Relaxed structures from a DFT study of the C vacancy at the C core of the Lomer edge dislocation in SiC (F-43m)

They can include metastable forms and reference structures, such as a clean host or a free molecule. Learned potentials proposed many of the starting structures, and made any amorphous part.

The defect in the dipole's cell (C279Si280), relaxed in r2SCAN:
559
Lattice="15.3561 -15.482 -1.5404 15.3562 15.482 1.5401 0 0 12.3218" pbc="T T T"
Si 15.291 -13.819 0.006
C 13.881 -12.654 0.011
C 16.955 -12.726 0.003
Si 15.743 -9.399 0.003
Si 18.825 -9.442 0
Si 12.731 -9.325 0.008
Si 9.706 -9.24 0.01
C 20.431 -8.352 -0.001
C 14.27 -8.268 0.004
C 17.31 -8.305 0
C 8.188 -8.203 0
C 11.251 -8.23 0.002
Si 6.65 -5.163 -0.001
Si 9.725 -5.162 0.001
Si 12.731 -5.076 0.002
Si 15.73 -4.989 0
Si 18.821 -4.946 -0.003
Si 21.967 -4.875 -0.002
Si 25.119 -4.875 0.004
C 8.188 -4.176 0
C 5.179 -4.059 -0.001
C 11.196 -4.059 0.001
C 14.162 -3.909 0
C 17.214 -3.859 -0.003
C 20.34 -3.786 -0.006
C 26.745 -3.784 0.01
C 23.543 -3.686 0.002
Si 7.037 -1.038 0
Si 9.338 -1.038 0.001
Si 4.174 -0.677 0
Si 12.2 -0.677 0
Si 1.119 -0.581 0.004
Si 15.253 -0.582 -0.002
Si 18.359 -0.511 -0.008
Si 28.72 -0.508 0.011
Si 21.552 -0.352 -0.018
Si 25.518 -0.31 0.049
Si 22.377 2.26 1.332
C 15.063 -14.906 1.546
Si 14.075 -11.566 1.55
Si 17.122 -11.633 1.543
C 18.759 -10.561 1.541
C 15.665 -10.491 1.544
Si 8.19 -7.188 1.537
Si 11.266 -7.198 1.541
Si 14.285 -7.198 1.543
Si 17.325 -7.192 1.54
Si 20.436 -7.202 1.539
Si 23.545 -7.206 1.54
C 6.645 -6.179 1.538
C 9.734 -6.179 1.54
C 12.772 -6.126 1.54
C 15.786 -6.083 1.54
C 18.868 -6.073 1.537
C 21.989 -6.033 1.538
Si 8.188 -3.174 1.54
Si 5.252 -3.016 1.539
Si 11.125 -3.016 1.541
Si 14.042 -2.822 1.54
Si 17.099 -2.756 1.536
Si 20.262 -2.656 1.531
Si 26.827 -2.656 1.549
Si 23.544 -2.524 1.54
C 6.772 -2.048 1.54
C 9.604 -2.048 1.541
C 3.929 -1.759 1.54
C 12.447 -1.759 1.54
C 15.466 -1.671 1.538
C 18.563 -1.607 1.532
C 28.525 -1.607 1.549
C 21.778 -1.463 1.523
Si 6.23 1.436 1.54
Si 10.146 1.435 1.541
Si 3.038 1.598 1.542
Si 13.338 1.597 1.539
Si 16.441 1.662 1.534
Si 19.496 1.76 1.525
C 8.188 2.411 1.54
C 4.774 2.656 1.541
C 11.601 2.655 1.54
C 14.777 2.756 1.538
C 17.851 2.827 1.53
C 20.754 3.078 1.516
Si 6.621 5.946 1.54
Si 9.754 5.946 1.541
Si 12.906 6.039 1.54
Si 15.989 6.083 1.537
Si 19.001 6.157 1.533
Si 22.026 6.242 1.531
C 8.188 7.112 1.54
C 11.301 7.129 1.542
C 14.422 7.176 1.541
C 17.462 7.214 1.537
C 20.481 7.252 1.539
Si 19 10.406 1.539
Si 12.909 10.537 1.546
Si 16 10.493 1.541
C 14.516 11.623 1.545
C 17.569 11.573 1.541
C 12.69 -10.369 1.557
C 25.31 -1.463 1.558
Si 27.593 1.761 1.556
C 26.334 3.078 1.565
Si 24.711 2.262 1.748
Si 21.57 -0.31 3.032
C 22.766 1.151 2.98
C 22.097 5.181 3.037
Si 15.316 -13.821 3.087
C 13.919 -12.653 3.09
C 16.97 -12.725 3.083
Si 15.749 -9.397 3.084
Si 18.829 -9.442 3.08
Si 12.743 -9.317 3.093
Si 9.73 -9.211 3.092
C 20.433 -8.352 3.079
C 14.28 -8.263 3.087
C 17.315 -8.304 3.081
C 8.194 -8.201 3.077
C 11.272 -8.211 3.087
Si 6.652 -5.163 3.077
Si 9.727 -5.164 3.081
Si 12.733 -5.076 3.081
Si 15.733 -4.989 3.08
Si 18.824 -4.944 3.075
Si 21.969 -4.875 3.077
Si 25.122 -4.875 3.082
C 8.189 -4.178 3.08
C 5.181 -4.06 3.078
C 11.197 -4.06 3.081
C 14.164 -3.909 3.08
C 17.217 -3.859 3.076
C 20.344 -3.784 3.07
C 26.748 -3.786 3.086
C 23.546 -3.686 3.079
Si 7.039 -1.038 3.08
Si 9.339 -1.039 3.081
Si 4.176 -0.677 3.08
Si 12.202 -0.678 3.081
Si 1.123 -0.582 3.083
Si 15.257 -0.582 3.077
Si 18.368 -0.509 3.069
Si 28.729 -0.511 3.089
Si 25.537 -0.352 3.098
C 5.896 0.377 3.081
C 10.482 0.376 3.081
C 2.796 0.515 3.082
C 13.582 0.514 3.079
C 16.675 0.576 3.075
C 19.781 0.681 3.064
C 27.319 0.675 3.096
Si 8.189 3.578 3.08
Si 4.907 3.761 3.081
Si 11.473 3.761 3.08
Si 14.618 3.848 3.078
Si 17.677 3.913 3.072
Si 20.636 4.088 3.066
Si 23.651 4.142 3.136
Si 26.497 4.111 3.107
C 6.597 4.783 3.08
C 9.782 4.783 3.081
C 12.978 4.92 3.08
C 16.081 4.988 3.076
C 19.078 5.1 3.071
C 25.089 5.262 3.097
Si 11.298 8.28 3.082
Si 14.409 8.289 3.081
Si 17.45 8.283 3.077
Si 20.47 8.283 3.072
C 9.744 9.449 3.082
C 12.866 9.408 3.084
C 15.948 9.398 3.08
C 18.963 9.355 3.077
Si 14.633 12.726 3.085
Si 17.691 12.66 3.08
C 16.266 13.812 3.083
C 24.366 1.071 3.154
C 15.069 -14.908 4.626
Si 14.076 -11.565 4.629
Si 17.124 -11.632 4.623
C 18.761 -10.56 4.621
C 15.666 -10.489 4.625
C 12.681 -10.374 4.633
Si 8.189 -7.187 4.618
Si 11.274 -7.188 4.627
Si 14.289 -7.195 4.626
Si 17.327 -7.191 4.62
Si 20.437 -7.202 4.618
Si 23.545 -7.206 4.62
C 6.644 -6.18 4.616
C 9.735 -6.179 4.621
C 12.778 -6.12 4.624
C 15.789 -6.081 4.622
C 18.869 -6.072 4.616
C 21.99 -6.033 4.617
Si 8.189 -3.176 4.621
Si 5.253 -3.018 4.619
Si 11.125 -3.018 4.622
Si 14.041 -2.824 4.621
Si 17.1 -2.756 4.615
Si 20.266 -2.651 4.601
Si 26.834 -2.665 4.629
Si 23.55 -2.527 4.617
C 6.773 -2.049 4.62
C 9.605 -2.049 4.621
C 3.931 -1.76 4.62
C 12.447 -1.76 4.621
C 15.466 -1.672 4.618
C 18.564 -1.606 4.609
C 28.53 -1.61 4.627
C 21.787 -1.45 4.588
C 25.323 -1.479 4.634
Si 6.235 1.435 4.621
Si 10.144 1.435 4.621
Si 3.048 1.597 4.622
Si 13.332 1.597 4.62
Si 16.425 1.661 4.616
Si 19.451 1.758 4.61
Si 27.653 1.757 4.635
Si 22.273 2.092 4.587
C 8.189 2.41 4.621
C 4.78 2.655 4.621
C 11.599 2.655 4.62
C 14.769 2.756 4.619
C 17.825 2.827 4.614
C 20.714 3.046 4.607
C 26.393 3.048 4.642
Si 6.623 5.946 4.62
Si 9.755 5.946 4.621
Si 12.908 6.039 4.62
Si 15.992 6.082 4.617
Si 19.006 6.154 4.61
Si 22.041 6.233 4.592
C 8.189 7.112 4.62
C 11.302 7.129 4.621
C 14.424 7.176 4.62
C 17.466 7.212 4.615
C 20.49 7.244 4.599
Si 19.001 10.406 4.615
Si 12.911 10.536 4.624
Si 16.002 10.493 4.62
C 14.518 11.623 4.623
C 17.571 11.573 4.619
Si 24.845 2.069 4.698
C 23.565 3.306 4.714
C 20.344 -3.783 6.146
Si 21.554 -0.368 6.143
C 19.765 0.671 6.149
C 22.735 1.054 6.127
Si 20.616 4.097 6.149
Si 20.471 8.281 6.144
C 18.963 9.354 6.15
Si 15.314 -13.821 6.166
C 13.916 -12.654 6.168
C 16.969 -12.725 6.164
Si 15.748 -9.397 6.164
Si 18.828 -9.441 6.161
Si 12.738 -9.32 6.171
Si 9.733 -9.201 6.172
C 20.432 -8.351 6.16
C 14.277 -8.265 6.166
C 17.314 -8.304 6.161
C 8.188 -8.195 6.161
C 11.273 -8.206 6.17
Si 6.65 -5.166 6.159
Si 9.726 -5.166 6.163
Si 12.731 -5.078 6.167
Si 15.732 -4.989 6.161
Si 18.823 -4.944 6.153
Si 21.968 -4.875 6.156
Si 25.122 -4.877 6.162
C 8.188 -4.18 6.161
C 5.18 -4.061 6.159
C 11.196 -4.061 6.163
C 14.162 -3.91 6.163
C 17.216 -3.858 6.156
C 26.751 -3.791 6.168
C 23.545 -3.689 6.158
Si 7.038 -1.04 6.161
Si 9.338 -1.04 6.161
Si 4.178 -0.678 6.161
Si 12.199 -0.678 6.161
Si 1.127 -0.585 6.164
Si 15.251 -0.584 6.158
Si 18.358 -0.515 6.153
Si 28.735 -0.517 6.17
Si 25.544 -0.376 6.182
C 5.898 0.377 6.161
C 10.479 0.376 6.161
C 2.8 0.514 6.163
C 13.578 0.514 6.16
C 16.666 0.575 6.156
C 27.33 0.671 6.175
C 24.367 1.047 6.213
Si 8.189 3.578 6.161
Si 4.908 3.762 6.162
Si 11.47 3.762 6.161
Si 14.611 3.85 6.159
Si 17.662 3.916 6.154
Si 26.482 4.101 6.179
Si 23.551 4.295 6.196
C 6.597 4.784 6.161
C 9.78 4.784 6.161
C 12.974 4.921 6.161
C 16.071 4.991 6.157
C 19.06 5.104 6.152
C 22.019 5.268 6.156
C 25.081 5.274 6.177
Si 11.298 8.28 6.162
Si 14.409 8.289 6.16
Si 17.449 8.283 6.154
C 9.744 9.449 6.162
C 12.867 9.408 6.163
C 15.948 9.398 6.159
Si 14.637 12.724 6.164
Si 17.693 12.659 6.16
C 16.269 13.811 6.163
C 15.066 -14.907 7.706
Si 14.07 -11.566 7.708
Si 17.121 -11.632 7.704
C 18.758 -10.56 7.702
C 15.661 -10.491 7.705
C 12.673 -10.377 7.71
Si 8.187 -7.187 7.704
Si 11.262 -7.201 7.718
Si 14.283 -7.199 7.707
Si 17.323 -7.192 7.701
Si 20.434 -7.201 7.699
Si 23.543 -7.205 7.701
C 6.641 -6.179 7.701
C 9.732 -6.18 7.706
C 12.769 -6.128 7.712
C 15.785 -6.083 7.702
C 18.867 -6.072 7.696
C 21.988 -6.032 7.699
Si 8.187 -3.176 7.701
Si 5.251 -3.019 7.7
Si 11.123 -3.018 7.703
Si 14.039 -2.824 7.702
Si 17.095 -2.759 7.697
Si 20.255 -2.669 7.69
Si 26.833 -2.669 7.713
Si 23.544 -2.539 7.701
C 6.772 -2.05 7.701
C 9.603 -2.049 7.702
C 3.931 -1.76 7.701
C 12.444 -1.76 7.702
C 15.463 -1.672 7.699
C 18.558 -1.612 7.693
C 28.53 -1.613 7.71
C 21.769 -1.488 7.684
C 25.32 -1.488 7.719
Si 6.234 1.435 7.701
Si 10.142 1.435 7.701
Si 3.048 1.597 7.703
Si 13.328 1.597 7.7
Si 16.418 1.661 7.696
Si 19.439 1.756 7.689
Si 27.649 1.756 7.713
Si 22.257 2.079 7.662
Si 24.831 2.079 7.74
C 8.188 2.41 7.701
C 4.78 2.656 7.702
C 11.596 2.655 7.701
C 14.763 2.757 7.699
C 17.816 2.828 7.694
C 20.704 3.044 7.685
C 26.385 3.044 7.717
C 23.544 3.313 7.701
Si 6.623 5.947 7.701
Si 9.754 5.947 7.702
Si 12.904 6.04 7.701
Si 15.984 6.085 7.698
Si 18.994 6.162 7.691
Si 21.999 6.28 7.691
C 8.188 7.113 7.701
C 11.3 7.131 7.702
C 14.418 7.178 7.701
C 17.455 7.217 7.696
C 20.459 7.276 7.692
Si 19.001 10.404 7.694
Si 12.912 10.534 7.705
Si 16.001 10.492 7.7
C 14.518 11.622 7.704
C 17.571 11.571 7.698
Si 15.307 -13.821 9.246
C 13.907 -12.655 9.248
C 16.963 -12.726 9.244
Si 15.74 -9.399 9.245
Si 18.824 -9.442 9.242
C 20.429 -8.352 9.24
C 14.266 -8.269 9.247
C 17.309 -8.305 9.242
C 8.181 -8.201 9.245
Si 6.649 -5.164 9.242
Si 9.724 -5.163 9.245
Si 12.73 -5.076 9.247
Si 15.729 -4.989 9.242
Si 18.819 -4.948 9.237
Si 21.965 -4.877 9.24
Si 25.12 -4.876 9.246
C 8.186 -4.178 9.242
C 5.179 -4.06 9.241
C 11.194 -4.06 9.244
C 14.161 -3.909 9.243
C 17.213 -3.86 9.238
C 20.337 -3.791 9.234
C 23.543 -3.689 9.245
Si 7.037 -1.039 9.241
Si 9.337 -1.039 9.242
Si 4.176 -0.678 9.242
Si 12.197 -0.678 9.241
Si 1.125 -0.584 9.244
Si 15.249 -0.584 9.239
Si 18.353 -0.517 9.233
Si 28.731 -0.515 9.25
Si 21.545 -0.376 9.22
C 5.896 0.377 9.241
C 10.478 0.377 9.242
C 2.798 0.514 9.243
C 13.576 0.514 9.24
C 16.663 0.575 9.236
C 19.759 0.671 9.228
C 22.721 1.047 9.189
Si 8.187 3.578 9.242
Si 4.906 3.762 9.242
Si 11.468 3.762 9.241
Si 14.607 3.85 9.239
Si 17.656 3.917 9.233
Si 20.606 4.101 9.223
Si 23.537 4.295 9.206
C 6.595 4.784 9.242
C 9.779 4.784 9.242
C 12.971 4.922 9.241
C 16.066 4.993 9.238
C 19.051 5.108 9.23
C 22.008 5.274 9.226
C 25.069 5.268 9.246
Si 11.296 8.281 9.244
Si 14.406 8.291 9.243
Si 17.443 8.287 9.237
Si 20.458 8.294 9.236
C 9.743 9.45 9.244
C 12.863 9.41 9.247
C 15.943 9.401 9.241
C 18.954 9.362 9.238
Si 14.636 12.723 9.246
Si 17.693 12.657 9.241
C 16.269 13.809 9.244
Si 12.726 -9.328 9.252
Si 9.691 -9.248 9.27
C 11.242 -8.237 9.263
C 26.744 -3.783 9.257
Si 25.534 -0.368 9.259
C 27.323 0.672 9.254
C 24.354 1.054 9.275
Si 26.472 4.098 9.254
Si 22.243 2.069 10.704
C 23.524 3.306 10.688
C 15.057 -14.905 10.787
Si 14.055 -11.569 10.79
Si 17.114 -11.633 10.784
C 18.754 -10.561 10.782
C 15.651 -10.493 10.786
C 12.654 -10.382 10.791
Si 8.186 -7.188 10.785
Si 11.261 -7.199 10.79
Si 14.282 -7.199 10.786
Si 17.322 -7.193 10.782
Si 20.434 -7.202 10.78
Si 23.543 -7.206 10.782
C 6.641 -6.179 10.782
C 9.731 -6.179 10.785
C 12.769 -6.127 10.786
C 15.783 -6.084 10.782
C 18.865 -6.074 10.779
C 21.987 -6.033 10.781
Si 8.187 -3.174 10.782
Si 5.25 -3.017 10.781
Si 11.123 -3.016 10.783
Si 14.039 -2.823 10.782
Si 17.095 -2.758 10.778
Si 20.254 -2.665 10.773
Si 26.822 -2.651 10.801
Si 23.538 -2.527 10.785
C 6.771 -2.048 10.782
C 9.602 -2.048 10.782
C 3.929 -1.759 10.782
C 12.445 -1.758 10.782
C 15.463 -1.671 10.78
C 18.558 -1.61 10.775
C 28.524 -1.606 10.793
C 21.765 -1.479 10.768
C 25.301 -1.45 10.814
Si 6.232 1.436 10.782
Si 10.141 1.435 10.782
Si 3.044 1.597 10.783
Si 13.328 1.597 10.78
Si 16.417 1.661 10.776
Si 19.435 1.757 10.767
Si 27.638 1.758 10.792
Si 24.816 2.092 10.815
C 8.186 2.41 10.782
C 4.777 2.656 10.782
C 11.595 2.655 10.781
C 14.762 2.757 10.779
C 17.813 2.829 10.772
C 20.695 3.047 10.761
C 26.374 3.046 10.795
Si 6.62 5.947 10.782
Si 9.752 5.947 10.782
Si 12.903 6.04 10.782
Si 15.983 6.085 10.779
Si 18.989 6.165 10.769
Si 22.002 6.27 10.77
C 8.187 7.112 10.782
C 11.299 7.13 10.783
C 14.417 7.178 10.782
C 17.452 7.219 10.776
C 20.46 7.271 10.775
Si 18.999 10.406 10.781
Si 12.909 10.538 10.79
Si 15.999 10.493 10.783
C 14.516 11.623 10.787
C 17.568 11.573 10.783
C 22.722 1.071 12.248
C 5.894 0.377 12.322
C 10.48 0.377 12.322
C 2.793 0.515 12.323
C 13.579 0.515 12.321
C 16.669 0.576 12.316
C 19.77 0.675 12.306
C 27.307 0.681 12.339
Si 8.187 3.578 12.322
Si 4.903 3.761 12.322
Si 11.469 3.761 12.322
Si 14.61 3.849 12.32
Si 17.657 3.916 12.313
Si 20.591 4.111 12.295
Si 23.438 4.142 12.266
Si 26.452 4.089 12.336
C 6.594 4.784 12.322
C 9.779 4.783 12.322
C 12.972 4.921 12.322
C 16.067 4.991 12.318
C 19.042 5.112 12.306
C 22 5.261 12.306
Si 11.296 8.28 12.325
Si 14.407 8.29 12.323
Si 17.446 8.284 12.319
Si 20.466 8.284 12.321
C 9.742 9.449 12.325
C 12.864 9.409 12.327
C 15.945 9.399 12.323
C 18.96 9.356 12.322
Si 14.632 12.726 12.328
Si 17.69 12.659 12.323
C 16.265 13.812 12.326
C 24.322 1.151 12.422
C 24.992 5.181 12.365
